Relaxed crystal structures

FeInHf2O6 (P6/mmm), relaxed in r2SCAN+U:
{"group": "P6/mmm", "cell": {"a": 5.578, "c": 12.521}, "sites": [["Fe", "2c", "1/3", "2/3", 0], ["In", "2d", "1/3", "2/3", 0.5], ["Hf", "4h", "1/3", "2/3", 0.2274], ["O", "6i", 0.5, 0, 0.1056], ["O", "6i", 0.5, 0, 0.3183]]}

FeInHf2O6 (P-1), relaxed in r2SCAN+U:
{"group": "P-1", "cell": {"a": 5.392, "b": 5.411, "c": 11.929, "alpha": 90.93, "beta": 102.1, "gamma": 119.48}, "sites": [["Fe", "2i", 0.1918, 0.3402, 0.0333], ["In", "2i", 0.426, 0.4591, 0.3816], ["Hf", "2i", 0.0068, 0.2601, 0.7797], ["Hf", "2i", 0.3632, 0.937, 0.8111], ["O", "2i", 0.019, 0.0892, 0.3], ["O", "2i", 0.0993, 0.6176, 0.8949], ["O", "2i", 0.2342, 0.0013, 0.1072], ["O", "2i", 0.2809, 0.5781, 0.701], ["O", "2i", 0.3764, 0.2802, 0.8974], ["O", "2i", 0.3894, 0.7862, 0.2983]]}

FeInHf2O6 (P-1), relaxed in r2SCAN+U:
{"group": "P-1", "cell": {"a": 5.387, "b": 5.419, "c": 21.761, "alpha": 91.07, "beta": 96.05, "gamma": 119.29}, "sites": [["Fe", "2i", 0.1775, 0.3345, 0.0159], ["Fe", "2i", 0.3214, 0.4042, 0.2036], ["In", "2i", 0.1934, 0.8488, 0.5516], ["In", "2i", 0.3199, 0.9217, 0.7592], ["Hf", "2i", 0.0688, 0.2921, 0.8761], ["Hf", "2i", 0.0687, 0.7785, 0.3294], ["Hf", "2i", 0.41, 0.4453, 0.3411], ["Hf", "2i", 0.4266, 0.9695, 0.906], ["O", "2i", 0.0795, 0.4468, 0.2711], ["O", "2i", 0.0946, 0.9604, 0.8384], ["O", "2i", 0.1091, 0.1179, 0.3783], ["O", "2i", 0.1246, 0.6237, 0.9431], ["O", "2i", 0.1893, 0.9778, 0.0573], ["O", "2i", 0.2212, 0.5191, 0.6224], ["O", "2i", 0.3184, 0.284, 0.7265], ["O", "2i", 0.319, 0.7663, 0.1609], ["O", "2i", 0.3417, 0.1057, 0.2732], ["O", "2i", 0.3724, 0.64, 0.8386], ["O", "2i", 0.4028, 0.3012, 0.9449], ["O", "2i", 0.4086, 0.7807, 0.3783]]}

FeInHf2O6 (P21/c), relaxed in r2SCAN+U:
{"group": "P2_1/c", "cell": {"a": 17.845, "b": 5.387, "c": 5.385, "beta": 90.87}, "sites": [["Fe", "4e", 0.0081, 0.9086, 0.7397], ["O", "4e", 0.0601, 0.6429, 0.5892], ["O", "4e", 0.0975, 0.3136, 0.2477], ["Hf", "4e", 0.159, 0.0501, 0.0631], ["O", "4e", 0.2024, 0.7571, 0.3039], ["O", "4e", 0.2359, 0.235, 0.3341], ["Hf", "4e", 0.2799, 0.952, 0.5811], ["O", "4e", 0.3312, 0.6545, 0.4321], ["O", "4e", 0.3856, 0.3812, 0.0727], ["In", "4e", 0.4275, 0.0513, 0.9349]]}

FeInHf2O6 (Pca21), relaxed in r2SCAN+U:
{"group": "Pca2_1", "cell": {"a": 5.328, "b": 36.468, "c": 5.224}, "sites": [["Fe", "4a", 0.0541, 0.0262, 0], ["O", "4a", 0.4207, 0.0218, 0.1103], ["Fe", "4a", 0.5457, 0.0677, -0.0462], ["O", "4a", 0.9019, 0.0754, 0.0838], ["O", "4a", 0.3604, 0.104, 0.1556], ["Hf", "4a", 0.0481, 0.1285, 0.0047], ["O", "4a", 0.7636, 0.1506, 0.2562], ["O", "4a", 0.2376, 0.1671, 0.2742], ["Hf", "4a", 0.9569, 0.189, 0.5226], ["O", "4a", 0.6502, 0.216, 0.3722], ["O", "4a", 0.351, 0.2377, 0.0085], ["Hf", "4a", 0.0424, 0.2647, 0.8587], ["O", "4a", 0.7655, 0.2876, 0.1108], ["O", "4a", 0.2408, 0.3026, 0.123], ["Hf", "4a", 0.9584, 0.3256, 0.3742], ["O", "4a", 0.6386, 0.3509, 0.2284], ["O", "4a", 0.1077, 0.3757, 0.2771], ["In", "4a", 0.46, 0.3945, 0.4031], ["In", "4a", 0.5442, 0.4672, 0.31], ["O", "4a", 0.914, 0.4814, 0.4199]]}

FeInHf2O6 (P21/c), relaxed in r2SCAN+U:
{"group": "P2_1/c", "cell": {"a": 37.17, "b": 5.274, "c": 5.222, "beta": 94.1}, "sites": [["Fe", "4e", 0.0274, 0.0775, 0.2115], ["O", "4e", 0.0231, 0.4485, 0.3068], ["Fe", "4e", 0.0707, 0.5597, 0.2282], ["O", "4e", 0.0748, 0.9389, 0.3271], ["O", "4e", 0.1179, 0.4362, 0.3475], ["In", "4e", 0.1282, 0.0524, 0.2507], ["In", "4e", 0.1989, 0.9607, 0.4046], ["O", "4e", 0.2174, 0.6064, 0.2869], ["O", "4e", 0.2422, 0.1366, 0.2519], ["Hf", "4e", 0.267, 0.4591, 0.4097], ["O", "4e", 0.2899, 0.7407, 0.1698], ["O", "4e", 0.3046, 0.264, 0.1657], ["Hf", "4e", 0.3274, 0.5414, 0.9252], ["O", "4e", 0.3544, 0.8477, 0.0925], ["O", "4e", 0.3751, 0.1524, 0.4634], ["Hf", "4e", 0.4022, 0.458, 0.6304], ["O", "4e", 0.4252, 0.7403, 0.3961], ["O", "4e", 0.4395, 0.2597, 0.3818], ["Hf", "4e", 0.4626, 0.5421, 0.1475], ["O", "4e", 0.4897, 0.8462, 0.316]]}

FeInHf2O6 (Ibca), relaxed in r2SCAN+U:
{"group": "Ibca", "cell": {"a": 10.238, "b": 10.044, "c": 10.165}, "sites": [["Fe", "8b", 0.25, 0.25, 0.25], ["In", "8c", 0.4795, 0, 0.25], ["Hf", "8d", 0.25, 0.4602, 0], ["Hf", "8e", 0, 0.25, 0.4788], ["O", "16f", 0.3827, 0.1677, 0.3773], ["O", "16f", 0.3731, 0.3783, 0.1357], ["O", "16f", 0.1358, 0.3927, 0.4195]]}

FeInHf2O6 (Pca21), relaxed in r2SCAN+U:
{"group": "Pca2_1", "cell": {"a": 5.285, "b": 37.05, "c": 5.16}, "sites": [["Fe", "4a", 0.0674, 0.0262, 0.197], ["O", "4a", 0.4455, 0.0223, 0.2918], ["Fe", "4a", 0.5566, 0.0703, 0.1926], ["O", "4a", 0.9376, 0.0745, 0.2835], ["O", "4a", 0.4355, 0.1179, 0.2813], ["In", "4a", 0.0503, 0.1281, 0.1848], ["In", "4a", 0.9603, 0.1989, 0.304], ["O", "4a", 0.6043, 0.2175, 0.1815], ["O", "4a", 0.1341, 0.2429, 0.1372], ["Hf", "4a", 0.4598, 0.2674, 0.278], ["O", "4a", 0.7401, 0.2905, 0.0252], ["O", "4a", 0.2636, 0.3051, 0.016], ["Hf", "4a", 0.5405, 0.328, 0.7627], ["O", "4a", 0.8541, 0.3547, 0.9083], ["O", "4a", 0.1451, 0.3762, 0.2835], ["Hf", "4a", 0.4594, 0.4029, 0.4281], ["O", "4a", 0.7335, 0.4266, 0.1728], ["O", "4a", 0.2562, 0.44, 0.1663], ["Hf", "4a", 0.5375, 0.464, 0.916], ["O", "4a", 0.8721, 0.4894, 0.0444]]}

FeInHf2O6 (Pca21), relaxed in r2SCAN+U:
{"group": "Pca2_1", "cell": {"a": 5.838, "b": 35.378, "c": 5.284}, "sites": [["Fe", "4a", 0.0698, 0.0244, 0.1642], ["O", "4a", 0.3918, 0.0207, 0.2837], ["Fe", "4a", 0.572, 0.0669, 0.19], ["O", "4a", 0.8976, 0.0701, 0.301], ["O", "4a", 0.3876, 0.1086, 0.3288], ["In", "4a", 0.0585, 0.1225, 0.2073], ["In", "4a", 0.9405, 0.1962, 0.2982], ["O", "4a", 0.6385, 0.2204, 0.1465], ["O", "4a", 0.1609, 0.2301, 0.0914], ["Hf", "4a", 0.4228, 0.2613, 0.2786], ["O", "4a", 0.1364, 0.2917, 0.4441], ["O", "4a", 0.6421, 0.2983, 0.4539], ["Hf", "4a", 0.9209, 0.3296, 0.2798], ["O", "4a", 0.6381, 0.3603, 0.1111], ["O", "4a", 0.1391, 0.3669, 0.1092], ["Hf", "4a", 0.4212, 0.3978, 0.2799], ["O", "4a", 0.1387, 0.4285, 0.4496], ["O", "4a", 0.6389, 0.4352, 0.4499], ["Hf", "4a", 0.9214, 0.4659, 0.2797], ["O", "4a", 0.6389, 0.4967, 0.1098]]}

FeInHf2O6 (P21/c), relaxed in r2SCAN+U:
{"group": "P2_1/c", "cell": {"a": 34.173, "b": 5.892, "c": 5.382, "beta": 92.45}, "sites": [["O", "4e", -0.0006, 0.1377, 0.2642], ["Fe", "4e", 0.0377, 0.1283, 0.5709], ["Fe", "4e", 0.0376, 0.62, 0.6085], ["O", "4e", 0.0696, 0.1067, 0.9041], ["O", "4e", 0.0793, 0.6442, 0.9596], ["Hf", "4e", 0.1136, 0.9132, 0.7868], ["O", "4e", 0.1446, 0.6356, 0.6258], ["O", "4e", 0.1516, 0.1339, 0.6316], ["Hf", "4e", 0.1828, 0.4171, 0.8069], ["O", "4e", 0.2149, 0.1605, 1.0038], ["O", "4e", 0.2244, 0.6394, 0.9458], ["In", "4e", 0.2487, 0.9412, 0.8004], ["In", "4e", 0.3269, 0.0589, 0.8355], ["O", "4e", 0.3514, 0.3598, 0.6896], ["O", "4e", 0.3604, 0.8393, 0.6297], ["Hf", "4e", 0.3926, 0.5849, 0.8261], ["O", "4e", 0.423, 0.8725, 0.9995], ["O", "4e", 0.4318, 0.3684, 1.0054], ["Hf", "4e", 0.4624, 0.0898, 0.8441], ["O", "4e", 0.4953, 0.3489, 0.6765]]}

FeInHf2O6 (P21/c), relaxed in r2SCAN+U:
{"group": "P2_1/c", "cell": {"a": 17.133, "b": 5.922, "c": 5.387, "beta": 91.06}, "sites": [["Fe", "4e", 0.0094, 0.1246, 0.2377], ["O", "4e", 0.0654, 0.1127, 0.6045], ["O", "4e", 0.0864, 0.6531, 0.6743], ["Hf", "4e", 0.1539, 0.9106, 0.4934], ["O", "4e", 0.216, 0.6354, 0.3288], ["O", "4e", 0.2288, 0.1337, 0.3315], ["Hf", "4e", 0.2913, 0.4156, 0.5026], ["O", "4e", 0.3549, 0.1593, 0.6934], ["O", "4e", 0.3741, 0.6377, 0.6351], ["In", "4e", 0.4223, 0.9391, 0.4872]]}

FeInHf2O6 (Pc), relaxed in r2SCAN+U:
{"group": "Pc", "cell": {"a": 34.081, "b": 5.895, "c": 5.338, "beta": 90.14}, "sites": [["O", "2a", 0.9994, 0.8874, 0.264], ["Fe", "2a", 0.038, 0.8778, 0.5614], ["Fe", "2a", 0.038, 0.3702, 0.5995], ["O", "2a", 0.0702, 0.8573, 0.8874], ["O", "2a", 0.0798, 0.3945, 0.9379], ["Hf", "2a", 0.1143, 0.6651, 0.757], ["O", "2a", 0.1456, 0.3873, 0.5881], ["O", "2a", 0.1524, 0.8857, 0.5921], ["Hf", "2a", 0.1839, 0.169, 0.7597], ["O", "2a", 0.2161, 0.9114, 0.9479], ["O", "2a", 0.2258, 0.3898, 0.8883], ["In", "2a", 0.2504, 0.6922, 0.7378], ["In", "2a", 0.3288, 0.8062, 0.7569], ["O", "2a", 0.3532, 0.1094, 0.6065], ["O", "2a", 0.3629, 0.5871, 0.5446], ["Hf", "2a", 0.3951, 0.3294, 0.7343], ["O", "2a", 0.4262, 0.6173, 0.8987], ["O", "2a", 0.4332, 0.1105, 0.91], ["Hf", "2a", 0.4653, 0.8334, 0.7375], ["O", "2a", 0.4968, 0.1142, 0.5693], ["O", "2a", 0.5035, 0.6142, 0.5694], ["Hf", "2a", 0.5351, 0.3334, 0.7386], ["O", "2a", 0.5671, 0.6106, 0.912], ["O", "2a", 0.5742, 0.1173, 0.901], ["Hf", "2a", 0.6052, 0.8293, 0.7375], ["O", "2a", 0.6375, 0.0869, 0.5487], ["O", "2a", 0.6471, 0.6091, 0.6111], ["In", "2a", 0.6715, 0.3061, 0.7621], ["In", "2a", 0.7499, 0.8077, 0.2637], ["O", "2a", 0.7746, 0.1098, 0.1132], ["O", "2a", 0.7841, 0.5885, 0.0534], ["Hf", "2a", 0.8164, 0.3309, 0.2417], ["O", "2a", 0.8479, 0.6143, 0.4094], ["O", "2a", 0.8547, 0.1127, 0.4134], ["Hf", "2a", 0.886, 0.8349, 0.2446], ["O", "2a", 0.9205, 0.1055, 0.0636], ["O", "2a", 0.9302, 0.6427, 0.1141], ["Fe", "2a", 0.9623, 0.1298, 0.402], ["Fe", "2a", 0.9624, 0.6222, 0.4402], ["O", "2a", 0.0009, 0.6126, 0.7376]]}

FeInHf2O6 (P21/c), relaxed in r2SCAN+U:
{"group": "P2_1/c", "cell": {"a": 34.18, "b": 5.867, "c": 5.475, "beta": 91.46}, "sites": [["Fe", "4e", 0.1642, 0.0886, 0.1467], ["Fe", "4e", 0.1997, 0.5877, 0.2049], ["In", "4e", 0.392, 0.0645, 0.2397], ["In", "4e", 0.4723, 0.004, 0.2455], ["Hf", "4e", 0.0373, 0.0958, 0.1505], ["Hf", "4e", 0.1061, 0.5988, 0.1555], ["Hf", "4e", 0.2577, 0.0953, 0.1986], ["Hf", "4e", 0.3268, 0.588, 0.2052], ["O", "4e", 0.0044, 0.1509, 0.8247], ["O", "4e", 0.0677, 0.1286, 0.4842], ["O", "4e", 0.0759, 0.6232, 0.4856], ["O", "4e", 0.1383, 0.6484, 0.8464], ["O", "4e", 0.1506, 0.1126, 0.7767], ["O", "4e", 0.2131, 0.6132, 0.5749], ["O", "4e", 0.2257, 0.1493, 0.5062], ["O", "4e", 0.2887, 0.1298, 0.8693], ["O", "4e", 0.2958, 0.6312, 0.8683], ["O", "4e", 0.3589, 0.6569, 0.5218], ["O", "4e", 0.3674, 0.1366, 0.5804], ["O", "4e", 0.4983, 0.7499, 0.4997]]}
